Relaxed surfaces of Ge (Fd-3m)

Miller indices refer to the conventional cell with roughly a = 5.7 Å. A slab's termination, or an adsorbate's site, needn't be the most stable one. Unless it was free, the lattice is the bulk crystal's, which may come from another functional.

A (100) slab (Ge24), relaxed in r2SCAN+rVV10:
24
Lattice="3.9975 0 0 0 7.995 0 0 0 29.4467" pbc="T T F"
Ge 3.994 4.506 6.751
Ge 3.994 6.856 7.496
Ge 1.995 4.172 8.255
Ge 1.995 7.983 8.305
Ge 1.995 2.099 9.623
Ge 1.995 5.998 9.91
Ge 3.994 2.05 11.075
Ge 3.994 6.095 11.29
Ge 3.994 0.13 12.63
Ge 3.994 4.022 12.565
Ge 1.995 0.107 14.05
Ge 1.995 4.03 13.969
Ge 1.995 6.027 15.385
Ge 1.995 2.109 15.46
Ge 3.994 6.016 16.809
Ge 3.994 2.131 16.86
Ge 3.994 0.067 18.137
Ge 3.994 4.079 18.361
Ge 1.995 7.965 19.518
Ge 1.995 4.119 19.813
Ge 1.995 1.982 21.091
Ge 1.995 6.171 21.204
Ge 3.994 0.869 21.92
Ge 3.994 6.527 22.702

A (511) slab (Ge56), relaxed in r2SCAN+rVV10:
56
Lattice="7.995 0 0 -1.9988 10.3859 0 0 0 28.3158" pbc="T T F"
Ge 1.908 1.297 6.782
Ge 6.618 6.239 6.958
Ge 5.97 1.306 7.659
Ge 1.022 6.032 7.703
Ge 1.967 3.748 7.977
Ge 3.799 0.208 8.125
Ge 6.035 3.924 8.086
Ge 0.104 0.147 8.182
Ge 6.048 8.003 8.846
Ge 1.954 8.109 8.902
Ge 3.97 3.847 9.414
Ge 0.012 3.75 9.533
Ge 4.046 1.54 10.242
Ge 0.062 1.447 10.319
Ge 4.013 7.731 10.262
Ge -0.018 7.779 10.397
Ge 3.978 5.461 11.249
Ge -0.022 5.459 11.278
Ge 2.07 1.097 11.614
Ge 6.024 1.13 11.605
Ge 4.008 9.184 12.289
Ge 0.028 9.199 12.385
Ge 1.985 5.044 12.637
Ge 5.98 5.038 12.64
Ge 2.011 2.708 13.444
Ge 5.994 2.707 13.464
Ge 2.033 8.823 13.699
Ge 5.998 8.83 13.693
Ge 1.975 6.565 14.563
Ge 6.005 6.557 14.568
Ge 0.013 2.294 14.797
Ge 3.995 2.293 14.817
Ge -1.973 10.349 15.621
Ge 2.023 10.343 15.625
Ge 3.98 6.188 15.876
Ge 0 6.203 15.973
Ge 3.937 3.905 16.647
Ge -0.018 3.871 16.657
Ge 0.03 9.926 17.012
Ge 4.03 9.929 16.983
Ge 5.945 3.555 17.942
Ge 4.026 7.608 17.864
Ge 1.96 3.461 18.019
Ge -0.005 7.657 17.999
Ge 5.995 1.252 18.729
Ge 2.037 1.154 18.847
Ge 2.054 7.278 19.359
Ge 5.955 7.384 19.415
Ge 2.208 4.794 20.137
Ge 5.902 4.855 20.079
Ge -0.029 1.077 20.176
Ge 4.04 1.254 20.285
Ge 0.037 3.695 20.603
Ge 2.986 9.355 20.559
Ge 5.385 9.149 21.303
Ge 4.098 3.704 21.48

A (111) slab (Ge10), relaxed in r2SCAN+rVV10:
10
Lattice="3.9975 0 0 -1.9988 3.462 0 0 0 27.7718" pbc="T T F"
Ge 1.999 1.154 6.949
Ge 0 0 7.706
Ge 0 0 10.199
Ge 0 2.308 11.011
Ge 0 2.308 13.475
Ge 1.999 1.154 14.297
Ge 1.999 1.154 16.761
Ge 0 0 17.573
Ge 0 0 20.066
Ge 0 2.308 20.823

A (211) slab (Ge28), relaxed in r2SCAN+rVV10:
28
Lattice="3.9975 0 0 0 9.7919 0 0 0 30.0558" pbc="T T F"
Ge 0 7.381 7.574
Ge 1.999 1.667 7.942
Ge 0 0.18 8.086
Ge 1.999 6.635 8.947
Ge 1.999 4.009 9.205
Ge 0 0.878 10.507
Ge 0 3.333 10.485
Ge 1.999 7.257 11.395
Ge 1.999 9.727 11.581
Ge 0 6.561 12.652
Ge 0 4.132 12.766
Ge 1.999 0.793 13.903
Ge 1.999 3.26 13.877
Ge 0 7.351 14.977
Ge 0 9.785 15.079
Ge 1.999 4.084 16.179
Ge 1.999 6.551 16.153
Ge 0 3.212 17.29
Ge 0 0.783 17.404
Ge 1.999 7.409 18.475
Ge 1.999 0.087 18.661
Ge 0 6.466 19.549
Ge 0 4.011 19.571
Ge 1.999 3.335 20.85
Ge 1.999 0.709 21.109
Ge 0 7.164 21.97
Ge 1.999 5.677 22.114
Ge 0 9.754 22.481

A (211) slab (Ge56), relaxed in r2SCAN+rVV10:
56
Lattice="7.995 0 0 0 9.7919 0 0 0 28.9018" pbc="T T F"
Ge 2.687 3.469 6.803
Ge 5.319 3.476 6.806
Ge 2.18 1.219 7.482
Ge 5.822 1.223 7.483
Ge 4.016 7.079 7.571
Ge 0.003 0.157 8.028
Ge 4.003 9.507 8.075
Ge 0.006 7.538 8.526
Ge 2.142 6.524 9.13
Ge 2.027 4.037 9.179
Ge 5.972 4.041 9.184
Ge 5.868 6.529 9.159
Ge 0.002 3.27 10.334
Ge 0.003 0.82 10.447
Ge 4.001 0.834 10.356
Ge 3.998 3.303 10.442
Ge 2.006 7.338 11.485
Ge 5.987 7.338 11.517
Ge 2.024 9.788 11.542
Ge 5.976 9.787 11.544
Ge 7.994 4.086 12.664
Ge 0.011 6.539 12.653
Ge 3.985 6.518 12.686
Ge 4 4.071 12.753
Ge 2.001 0.829 13.843
Ge 5.997 0.819 13.845
Ge 1.979 3.273 13.866
Ge 6.017 3.266 13.87
Ge 3.996 0.008 14.988
Ge 0.024 7.339 14.975
Ge 3.978 7.351 14.99
Ge 0.004 9.788 14.978
Ge 6.001 6.533 16.086
Ge 1.985 4.086 16.185
Ge 6.005 4.09 16.179
Ge 1.998 6.535 16.196
Ge 0.001 0.83 17.281
Ge 4.006 0.833 17.288
Ge 4.003 3.284 17.341
Ge 7.981 3.282 17.378
Ge 2.003 0.017 18.421
Ge 6.002 7.278 18.397
Ge 6.003 9.737 18.388
Ge 2.007 7.375 18.518
Ge 0.213 4.119 19.745
Ge 3.827 4.109 19.707
Ge 4.034 6.6 19.686
Ge 7.975 6.607 19.689
Ge 6.018 3.232 20.245
Ge 6.012 0.856 20.73
Ge 2.011 0.828 20.762
Ge 2.033 3.327 21.314
Ge 4.044 9.333 21.359
Ge 7.975 9.334 21.368
Ge 4.675 7.134 22.09
Ge 7.34 7.133 22.095

A (221) slab (Ge30), relaxed in r2SCAN+rVV10:
30
Lattice="3.9975 0 0 0 11.9926 0 0 0 27.5623" pbc="T T F"
Ge 0 1.183 7.037
Ge 0 4.259 7.046
Ge 1.999 2.786 7.913
Ge 0 6.387 8.658
Ge 1.999 7.815 8.785
Ge 0 11.545 9.083
Ge 1.999 10.153 9.624
Ge 1.999 2.599 10.348
Ge 0 1.283 10.833
Ge 0 6.003 11.159
Ge 1.999 4.671 11.626
Ge 1.999 9.365 12.048
Ge 0 8.012 12.572
Ge 0 0.63 13.146
Ge 1.999 11.294 13.579
Ge 1.999 4.03 13.983
Ge 0 2.701 14.417
Ge 0 7.311 14.99
Ge 1.999 5.959 15.514
Ge 1.999 10.653 15.937
Ge 0 9.32 16.403
Ge 0 2.048 16.73
Ge 1.999 0.732 17.214
Ge 1.999 5.171 17.938
Ge 0 3.779 18.48
Ge 1.999 7.509 18.777
Ge 0 8.937 18.904
Ge 1.999 0.545 19.649
Ge 0 2.148 20.525
Ge 0 11.065 20.516

A (110) slab (Ge16), relaxed in r2SCAN+rVV10:
16
Lattice="3.9975 0 0 0 5.6533 0 0 0 27.8913" pbc="T T F"
Ge 1.987 1.557 6.626
Ge 3.986 0.343 7.407
Ge 1.988 2.696 8.884
Ge 3.986 4.13 8.948
Ge 1.987 1.328 10.927
Ge 3.986 5.559 10.967
Ge 1.988 2.729 12.939
Ge 3.986 4.141 12.968
Ge 1.988 1.314 14.938
Ge 3.986 5.556 14.966
Ge 1.988 2.732 16.939
Ge 3.986 4.154 16.979
Ge 1.988 1.303 18.958
Ge 3.986 5.522 19.021
Ge 1.988 3.17 20.499
Ge 3.987 4.384 21.28

A (531) slab (Ge60), relaxed in r2SCAN+rVV10 with the first 24 atoms held:
60
Lattice="6.9239 0 0 2.308 13.6541 0 0 0 28.2339" pbc="T T F"
Ge 2.308 1.951 11.728
Ge 3.462 8.778 11.728
Ge 4.616 2.731 11.967
Ge 5.77 9.558 11.967
Ge 4.616 5.072 12.684
Ge 5.77 11.899 12.684
Ge 6.924 5.852 12.922
Ge 8.078 12.679 12.922
Ge 5.77 1.365 13.639
Ge 6.924 8.192 13.639
Ge 1.154 2.146 13.878
Ge 2.308 8.973 13.878
Ge 1.154 4.486 14.595
Ge 2.308 11.313 14.595
Ge 3.462 5.267 14.834
Ge 4.616 12.094 14.834
Ge 2.308 0.78 15.55
Ge 3.462 7.607 15.55
Ge 4.616 1.56 15.789
Ge 5.77 8.388 15.789
Ge 4.616 3.901 16.506
Ge 5.77 10.728 16.506
Ge 6.924 4.681 16.745
Ge 8.078 11.508 16.745
Ge 2.384 12.74 6.943
Ge 2.58 7.585 7.234
Ge 1.971 3.195 7.589
Ge 1.818 0.645 7.706
Ge 3.152 10.228 7.759
Ge 4.179 3.925 8.492
Ge 5.377 10.68 8.612
Ge 4.526 6.412 8.662
Ge 7.157 7.029 8.82
Ge 5.855 13.043 8.847
Ge 5.905 0.136 9.016
Ge 5.79 2.532 9.744
Ge 6.948 9.273 9.818
Ge 1.196 3.352 10.017
Ge 2.307 10.203 10.101
Ge 1.124 5.711 10.726
Ge 2.307 12.518 10.821
Ge 3.486 6.428 10.967
Ge 4.624 13.263 11.022
Ge 5.731 0.201 17.489
Ge 6.882 6.996 17.479
Ge 2.288 7.816 17.72
Ge 1.154 0.935 17.752
Ge 2.437 10.151 18.426
Ge 0.976 3.312 18.505
Ge 3.343 4.039 18.678
Ge 4.789 10.876 18.752
Ge 3.824 6.39 18.952
Ge 4.379 13.195 19.596
Ge 4.649 0.332 19.75
Ge 6.02 6.88 19.823
Ge 5.071 2.836 19.908
Ge 7.869 10.848 20.209
Ge 6.858 4.371 20.623
Ge 5.81 9.495 20.668
Ge 8.885 12.897 21.143

A (210) slab (Ge48), relaxed in r2SCAN+rVV10:
48
Lattice="5.6533 0 0 0 12.6413 0 0 0 29.0695" pbc="T T F"
Ge 5.109 0.593 6.991
Ge 5.596 8.768 7.749
Ge 4.53 11.048 8.015
Ge 3.204 2.2 8.098
Ge 2.464 4.603 8.227
Ge 4.12 6.694 8.713
Ge 1.25 0.741 8.781
Ge 0.204 5.027 9.441
Ge 2.566 11.364 9.42
Ge 1.214 9.35 9.926
Ge 4.29 3.217 10.139
Ge 2.802 7.533 10.668
Ge 5.61 1.247 10.796
Ge 4.138 11.977 11.318
Ge 1.385 5.716 11.46
Ge 5.61 10.086 11.924
Ge 2.81 3.817 12.031
Ge 4.172 8.231 12.576
Ge 1.387 1.902 12.674
Ge 5.555 6.334 13.285
Ge 2.792 12.635 13.286
Ge 4.193 4.408 13.938
Ge 1.357 10.741 13.861
Ge 2.789 8.849 14.489
Ge 5.616 2.528 14.58
Ge 1.367 6.969 15.131
Ge 4.184 0.637 15.209
Ge 2.729 5.043 15.784
Ge 5.619 11.384 15.784
Ge 4.213 9.475 16.395
Ge 1.346 3.146 16.493
Ge 5.637 7.56 17.039
Ge 2.783 1.291 17.145
Ge 4.211 5.661 17.609
Ge 1.311 12.041 17.751
Ge 2.783 10.13 18.273
Ge 5.629 3.844 18.402
Ge 1.463 8.16 18.931
Ge 4.04 2.027 19.144
Ge 5.392 0.013 19.65
Ge 3.03 6.35 19.628
Ge 4.077 10.637 20.289
Ge 1.293 4.683 20.356
Ge 5.291 6.774 20.842
Ge 0.377 9.178 20.972
Ge 1.704 0.329 21.055
Ge 2.769 2.609 21.321
Ge 2.282 10.784 22.078

A (310) slab (Ge60), relaxed in r2SCAN+rVV10:
60
Lattice="8.9387 0 0 0 11.3067 0 0 0 27.3081" pbc="T T F"
Ge 7.175 0.548 7.566
Ge 1.399 3.616 7.59
Ge 5.874 6.281 7.604
Ge 2.7 9.357 7.594
Ge 0.177 9.988 7.905
Ge 4.642 11.215 7.91
Ge 3.09 1.77 8.71
Ge 8.111 2.716 8.651
Ge 3.639 7.177 8.662
Ge 7.56 8.131 8.707
Ge 6.265 4.379 9.408
Ge 1.774 5.527 9.388
Ge 6.149 10.018 9.654
Ge 1.706 11.168 9.668
Ge 4.476 2.919 10.412
Ge 0.001 6.992 10.421
Ge 8.87 1.411 10.591
Ge 4.397 8.47 10.611
Ge 2.703 4.33 11.35
Ge 7.195 5.562 11.386
Ge 7.097 0.026 11.49
Ge 2.65 9.874 11.53
Ge 5.309 1.504 12.264
Ge 0.96 2.84 12.302
Ge 5.43 7.034 12.321
Ge 0.841 8.41 12.279
Ge 3.579 0.045 13.232
Ge 8.071 4.208 13.213
Ge 3.587 5.652 13.185
Ge 8.031 9.882 13.2
Ge 1.776 1.415 14.123
Ge 6.231 2.858 14.095
Ge 1.785 7.021 14.076
Ge 6.271 8.492 14.108
Ge 8.872 0.032 14.988
Ge 4.404 4.227 15.006
Ge 0.054 5.563 15.044
Ge 4.522 9.963 15.03
Ge 7.205 7.04 15.818
Ge 2.713 8.499 15.778
Ge 7.107 1.505 15.922
Ge 2.66 2.737 15.958
Ge 5.432 5.656 16.717
Ge 0.966 9.904 16.697
Ge 5.362 0.074 16.887
Ge 0.887 4.147 16.897
Ge 3.658 7.205 17.64
Ge 8.153 8.355 17.654
Ge 3.589 1.54 17.92
Ge 8.037 2.688 17.9
Ge 2.274 5.297 18.598
Ge 6.742 10.242 18.601
Ge 1.724 11.197 18.646
Ge 6.191 4.35 18.657
Ge 0.722 7.159 19.398
Ge 5.186 8.386 19.403
Ge 8.428 0.786 19.704
Ge 3.964 3.451 19.718
Ge 7.127 6.519 19.742
Ge 2.664 9.016 19.714

A (531) slab (Ge30), relaxed in r2SCAN+rVV10:
30
Lattice="6.9239 0 0 -1.154 6.8271 0 0 0 27.995" pbc="T T F"
Ge 1.528 6.384 7.037
Ge 5.813 2.073 7.816
Ge 0.531 0.234 8.022
Ge 3.319 1.703 8.452
Ge 2.19 4.119 8.621
Ge 0.006 3.443 9.547
Ge 5.724 5.573 9.872
Ge 3.371 5.269 10.472
Ge 3.451 0.653 10.726
Ge 1.159 0.158 11.508
Ge 0.006 2.309 11.736
Ge 4.605 1.979 12.422
Ge 3.44 4.125 12.648
Ge 1.158 3.676 13.411
Ge 0.019 5.827 13.678
Ge 4.597 5.486 14.317
Ge 4.612 0.811 14.584
Ge 2.33 0.362 15.347
Ge 1.165 2.508 15.573
Ge 5.764 2.178 16.259
Ge 4.611 4.328 16.487
Ge 2.319 3.833 17.269
Ge 1.245 6.045 17.523
Ge 5.816 5.741 18.123
Ge 5.764 1.044 18.448
Ge 3.58 0.367 19.374
Ge 2.451 2.784 19.543
Ge 5.239 4.253 19.973
Ge -0.043 2.414 20.179
Ge 3.088 4.93 20.958

A (331) slab (Ge24), relaxed in r2SCAN+rVV10:
24
Lattice="3.9975 0 0 1.9988 8.7124 0 0 0 28.4909" pbc="T T F"
Ge 1.999 1.442 6.573
Ge 3.998 0.504 7.651
Ge 3.998 4.589 8.099
Ge 1.999 3.167 8.412
Ge 1.999 7.734 9.567
Ge 3.998 6.33 9.824
Ge 1.999 2.318 10.779
Ge 3.998 0.924 11.143
Ge 3.998 5.495 12.144
Ge 1.999 4.117 12.44
Ge 3.998 0.006 13.437
Ge 3.998 7.339 13.757
Ge 1.999 3.208 14.734
Ge 3.998 1.828 15.054
Ge 3.998 6.43 16.05
Ge 1.999 5.051 16.347
Ge 3.998 0.91 17.348
Ge 3.998 8.228 17.712
Ge 1.999 4.216 18.667
Ge 3.998 2.812 18.924
Ge 3.998 7.379 20.079
Ge 1.999 5.957 20.392
Ge 3.998 1.33 20.84
Ge 1.999 0.392 21.918
